Relaxed crystal structures

CoAlB (I4/mmm), relaxed in r2SCAN:
{"group": "I4/mmm", "cell": {"a": 2.629, "c": 18.047}, "sites": [["Co", "4e", 0, 0, 0.1666], ["Al", "4e", 0, 0, 0.426], ["B", "4e", 0, 0, 0.2785]]}

CoAlB (Pmmm), relaxed in r2SCAN:
{"group": "Pmmm", "cell": {"a": 2.891, "b": 2.965, "c": 13.55}, "sites": [["Al", "1a", 0, 0, 0], ["B", "2t", 0.5, 0.5, 0.065], ["B", "2r", 0, 0.5, 0.1324], ["Co", "2s", 0.5, 0, 0.1775], ["Al", "2r", 0, 0.5, 0.2986], ["Co", "2s", 0.5, 0, 0.3966], ["Al", "1g", 0, 0.5, 0.5]]}

CoAlB (C2/m), relaxed in r2SCAN:
{"group": "C2/m", "cell": {"a": 8.024, "b": 5.497, "c": 32.608, "beta": 91.47}, "sites": [["B", "4i", 0.0524, 0, 0.0223], ["B", "8j", 0.2353, 0.1632, 0.021], ["B", "4i", 0.4015, 0, 0.0515], ["B", "8j", 0.0736, 0.2599, 0.0549], ["B", "4i", 0.964, 0, 0.0738], ["B", "8j", 0.2926, 0.261, 0.0722], ["B", "4i", 0.326, 0, 0.1037], ["B", "8j", 0.1285, 0.1723, 0.1065], ["Co", "4i", 0.5507, 0, 0.1491], ["Co", "4i", 0.0559, 0, 0.1598], ["Al", "8j", 0.3108, 0.2537, 0.16], ["Al", "8j", 0.0691, 0.2532, 0.2197], ["Co", "4i", 0.3183, 0, 0.2213], ["Co", "4i", 0.8202, 0, 0.2212], ["Al", "8j", 0.3301, 0.2499, 0.2827], ["Co", "4i", 0.0802, 0, 0.2829], ["Co", "4i", 0.5797, 0, 0.2821], ["Al", "8j", 0.0922, 0.2499, 0.3446], ["Co", "4i", 0.3427, 0, 0.3448], ["Co", "4i", 0.8416, 0, 0.3447], ["Al", "8j", 0.3551, 0.2501, 0.4068], ["Co", "4i", 0.1052, 0, 0.4068], ["Co", "4i", 0.605, 0, 0.4068], ["Al", "8j", 0.1184, 0.25, 0.4689], ["Co", "4i", 0.3684, 0, 0.4689], ["Co", "4i", 0.8683, 0, 0.4689]]}

CoAlB (Amm2), relaxed in r2SCAN:
{"group": "Amm2", "cell": {"a": 2.937, "b": 2.922, "c": 13.431}, "sites": [["B", "2a", 0, 0, 0.5], ["B", "2b", 0.5, 0, 0.5676], ["Co", "2b", 0.5, 0, 0.9557], ["Co", "2b", 0.5, 0, 0.7325], ["Al", "2a", 0, 0, 0.1345], ["Al", "2a", 0, 0, 0.3349]]}

CoAlB (Pmmm), relaxed in r2SCAN:
{"group": "Pmmm", "cell": {"a": 2.939, "b": 2.981, "c": 13.37}, "sites": [["Co", "1a", 0, 0, 0], ["B", "2t", 0.5, 0.5, 0.0633], ["B", "2r", 0, 0.5, 0.128], ["Al", "2s", 0.5, 0, 0.1962], ["Co", "2r", 0, 0.5, 0.2924], ["Al", "2s", 0.5, 0, 0.3985], ["Co", "1g", 0, 0.5, 0.5]]}

CoAlB (Pmmm), relaxed in r2SCAN:
{"group": "Pmmm", "cell": {"a": 2.928, "b": 2.932, "c": 13.422}, "sites": [["Al", "1a", 0, 0, 0], ["Co", "2t", 0.5, 0.5, 0.1202], ["B", "2q", 0, 0, 0.1638], ["B", "2s", 0.5, 0, 0.2319], ["Al", "2r", 0, 0.5, 0.2975], ["Co", "2s", 0.5, 0, 0.3957], ["Al", "1g", 0, 0.5, 0.5]]}

CoAlB (I-4m2), relaxed in r2SCAN:
{"group": "I-4m2", "cell": {"a": 2.93, "c": 26.849}, "sites": [["Al", "2a", 0, 0, 0], ["Co", "4e", 0, 0, 0.5601], ["B", "4e", 0, 0, 0.0819], ["B", "4f", 0, 0.5, 0.6159], ["Al", "4f", 0, 0.5, 0.1488], ["Co", "4f", 0, 0.5, 0.6978], ["Al", "2c", 0, 0.5, 0.25]]}

CoAlB (Pnma), relaxed in r2SCAN:
{"group": "Pnma", "cell": {"a": 5.597, "b": 3.282, "c": 6.279}, "sites": [["Al", "4c", 0.023, 0.25, 0.6739], ["Co", "4c", 0.1587, 0.25, 0.0484], ["B", "4c", 0.7909, 0.25, 0.1327]]}

CoAlB (P-62m), relaxed in r2SCAN:
{"group": "P-62m", "cell": {"a": 5.668, "c": 3.053}, "sites": [["Co", "3f", 0.2537, 0, 0], ["Al", "3g", 0.5972, 0, 0.5], ["B", "2c", "1/3", "2/3", 0], ["B", "1b", 0, 0, 0.5]]}

CoAlB (Pmmn), relaxed in r2SCAN:
{"group": "Pmmn", "origin": 2, "cell": {"a": 3.124, "b": 16.198, "c": 5.638}, "sites": [["Co", "2a", 0.25, 0.25, 0.0403], ["B", "2b", 0.25, 0.75, 0.2168], ["Al", "2b", 0.25, 0.75, 0.6191], ["Co", "4e", 0.25, 0.1734, 0.6553], ["B", "4e", 0.25, 0.1485, 0.2874], ["Al", "4e", 0.25, 0.8706, 0.0138], ["Al", "4e", 0.25, 0.9294, 0.5197], ["B", "4e", 0.25, 0.0516, 0.7858], ["Co", "4e", 0.25, 0.0234, 0.16]]}

CoAlB (C2/m), relaxed in r2SCAN:
{"group": "C2/m", "cell": {"a": 12.238, "b": 2.879, "c": 6.67, "beta": 90.46}, "sites": [["Co", "4i", 0.0651, 0, 0.3222], ["Co", "4i", 0.094, 0, 0.9394], ["Al", "4i", 0.2851, 0, 0.8231], ["Al", "4i", 0.3979, 0, 0.3766], ["B", "4i", 0.2182, 0, 0.4668], ["B", "4i", 0.4752, 0, 0.8762]]}
